Relaxed surfaces of MgSbPd2 (Fm-3m)

Miller indices refer to the conventional cell with roughly a = 6.5 Å. A slab's termination, or an adsorbate's site, needn't be the most stable one. Unless it was free, the lattice is the bulk crystal's, which may come from another functional.

A (110) slab (4 Mg, 8 Pd and 4 Sb atoms), relaxed in RPBE:
16
Lattice="4.6751 0 0 0 6.6115 0 0 0 21.3326" pbc="T T F"
Sb 0 3.306 7.006
Mg 0 0 7.193
Pd 2.338 1.75 7.392
Pd 2.338 4.861 7.392
Pd 0 1.771 9.425
Pd 0 4.841 9.425
Sb 2.338 0 9.461
Mg 2.338 3.306 9.634
Mg 0 0 11.698
Pd 2.338 1.535 11.907
Sb 0 3.306 11.871
Pd 2.338 5.076 11.907
Pd 0 1.556 13.941
Pd 0 5.056 13.941
Mg 2.338 3.306 14.139
Sb 2.338 0 14.326

A (110) slab with C added as an adsorbate (1 C, 8 Mg, 16 Pd and 8 Sb atoms), relaxed in RPBE with the first 16 atoms held:
33
Lattice="4.6751 6.6115 0 -4.6751 6.6115 0 0 0 21.3326" pbc="T T F"
Sb 0 3.306 5.756
Sb 0 9.917 5.756
Mg 0 0 5.943
Mg 0 6.612 5.943
Pd -2.338 4.861 6.142
Pd 2.338 4.861 6.142
Pd -2.338 8.362 6.142
Pd 2.338 8.362 6.142
Pd 0 1.771 8.175
Pd 0 4.841 8.175
Sb -2.338 6.612 8.211
Sb 2.338 6.612 8.211
Pd 0 8.382 8.175
Pd 0 11.452 8.175
Mg -2.338 3.306 8.384
Mg 2.338 3.306 8.384
Sb 0 3.306 10.539
Mg 0 0.119 10.553
Pd -2.437 5.087 10.618
Pd 2.437 5.087 10.618
Mg 0 6.492 10.553
Pd -2.238 8.136 10.618
Pd 2.238 8.136 10.618
Sb 0 9.917 10.565
Pd 0 8.22 12.673
Pd 0 11.614 12.673
Mg -2.305 3.306 12.866
C 0 3.306 12.911
Mg 2.305 3.306 12.866
Sb -2.338 6.612 13.056
Sb 2.338 6.612 13.056
Pd 0 1.353 13.206
Pd 0 5.258 13.206

A (110) slab with C added as an adsorbate (1 C, 8 Mg, 16 Pd and 8 Sb atoms), relaxed in RPBE with the first 16 atoms held:
33
Lattice="4.6751 6.6115 0 -4.6751 6.6115 0 0 0 21.3326" pbc="T T F"
Sb 0 3.306 5.756
Sb 0 9.917 5.756
Mg 0 0 5.943
Mg 0 6.612 5.943
Pd -2.338 4.861 6.142
Pd 2.338 4.861 6.142
Pd -2.338 8.362 6.142
Pd 2.338 8.362 6.142
Pd 0 1.771 8.175
Pd 0 4.841 8.175
Sb -2.338 6.612 8.211
Sb 2.338 6.612 8.211
Pd 0 8.382 8.175
Pd 0 11.452 8.175
Mg -2.338 3.306 8.384
Mg 2.338 3.306 8.384
Mg -0.064 6.648 10.387
Mg 4.597 6.631 10.401
Sb -0.055 3.309 10.597
Pd 2.224 5.133 10.647
Sb -0.058 9.924 10.6
Pd -2.427 5.149 10.655
Pd -2.416 8.188 10.702
Pd 2.264 8.167 10.695
Pd -0.224 5.161 12.637
Pd -0.044 1.525 12.66
Pd -0.068 8.135 12.661
Pd 0.11 11.762 12.665
Mg 2.293 3.463 12.796
C -2.387 5.216 12.795
Mg 2.28 9.679 12.985
Sb 2.291 6.534 13.117
Sb -2.394 7.152 13.694

A (110) slab with O added as an adsorbate (8 Mg, 1 O, 16 Pd and 8 Sb atoms), relaxed in RPBE with the first 16 atoms held:
33
Lattice="4.6751 6.6115 0 -4.6751 6.6115 0 0 0 21.3326" pbc="T T F"
Sb 0 3.306 5.756
Sb 0 9.917 5.756
Mg 0 0 5.943
Mg 0 6.612 5.943
Pd -2.338 4.861 6.142
Pd 2.338 4.861 6.142
Pd -2.338 8.362 6.142
Pd 2.338 8.362 6.142
Pd 0 1.771 8.175
Pd 0 4.841 8.175
Sb -2.338 6.612 8.211
Sb 2.338 6.612 8.211
Pd 0 8.382 8.175
Pd 0 11.452 8.175
Mg -2.338 3.306 8.384
Mg 2.338 3.306 8.384
Mg 0 6.674 10.42
Mg 0 13.16 10.42
Sb 0 3.306 10.549
Sb 0 9.917 10.596
Pd -2.304 4.887 10.858
Pd 2.304 4.887 10.858
Pd -2.371 8.336 10.858
Pd 2.371 8.336 10.858
Pd 0 1.207 12.705
Pd 0 5.404 12.705
Pd 0 8.302 12.73
Pd 0 11.533 12.73
Sb -2.338 6.612 13.089
Sb 2.338 6.612 13.089
Mg -1.875 3.306 13.234
Mg 1.875 3.306 13.234
O 0 3.306 13.85

A (110) slab with O added as an adsorbate (8 Mg, 1 O, 16 Pd and 8 Sb atoms), relaxed in RPBE with the first 16 atoms held:
33
Lattice="4.6751 6.6115 0 -4.6751 6.6115 0 0 0 21.3326" pbc="T T F"
Sb 0 3.306 5.756
Sb 0 9.917 5.756
Mg 0 0 5.943
Mg 0 6.612 5.943
Pd -2.338 4.861 6.142
Pd 2.338 4.861 6.142
Pd -2.338 8.362 6.142
Pd 2.338 8.362 6.142
Pd 0 1.771 8.175
Pd 0 4.841 8.175
Sb -2.338 6.612 8.211
Sb 2.338 6.612 8.211
Pd 0 8.382 8.175
Pd 0 11.452 8.175
Mg -2.338 3.306 8.384
Mg 2.338 3.306 8.384
Mg 4.546 6.535 10.432
Mg 0.132 6.687 10.435
Sb 0.004 3.305 10.565
Sb 0.002 9.918 10.584
Pd -2.257 5.066 10.706
Pd -2.41 8.155 10.703
Pd 2.34 4.647 11.058
Pd 2.341 8.579 11.058
Pd -0.006 1.214 12.693
Pd 0.01 5.399 12.697
Pd -0.096 8.318 12.744
Pd 0.102 11.516 12.746
Sb 2.339 6.613 13.032
Sb -2.336 6.612 13.104
Mg 1.871 3.214 13.34
Mg -1.857 3.395 13.345
O 0.007 3.307 13.932

A (110) slab (8 Mg, 16 Pd and 8 Sb atoms), relaxed in RPBE with the first 16 atoms held:
32
Lattice="4.6751 6.6115 0 -4.6751 6.6115 0 0 0 21.3326" pbc="T T F"
Sb 0 3.306 5.756
Sb 0 9.917 5.756
Mg 0 0 5.943
Mg 0 6.612 5.943
Pd -2.338 4.861 6.142
Pd 2.338 4.861 6.142
Pd -2.338 8.362 6.142
Pd 2.338 8.362 6.142
Pd 0 1.771 8.175
Pd 0 4.841 8.175
Sb -2.338 6.612 8.211
Sb 2.338 6.612 8.211
Pd 0 8.382 8.175
Pd 0 11.452 8.175
Mg -2.338 3.306 8.384
Mg 2.338 3.306 8.384
Mg -4.672 6.61 10.452
Mg 0.004 6.613 10.453
Sb 0.004 3.306 10.628
Sb 0.003 9.917 10.613
Pd -2.329 5.07 10.658
Pd 2.34 5.068 10.673
Pd -2.338 8.152 10.658
Pd 2.343 8.156 10.674
Pd 0.004 1.552 12.697
Pd -0.001 5.059 12.698
Pd -0.001 8.18 12.694
Pd 0.005 11.654 12.694
Mg -2.33 9.917 12.901
Mg 2.335 9.918 12.901
Sb -2.336 6.612 13.071
Sb 2.338 6.611 13.075
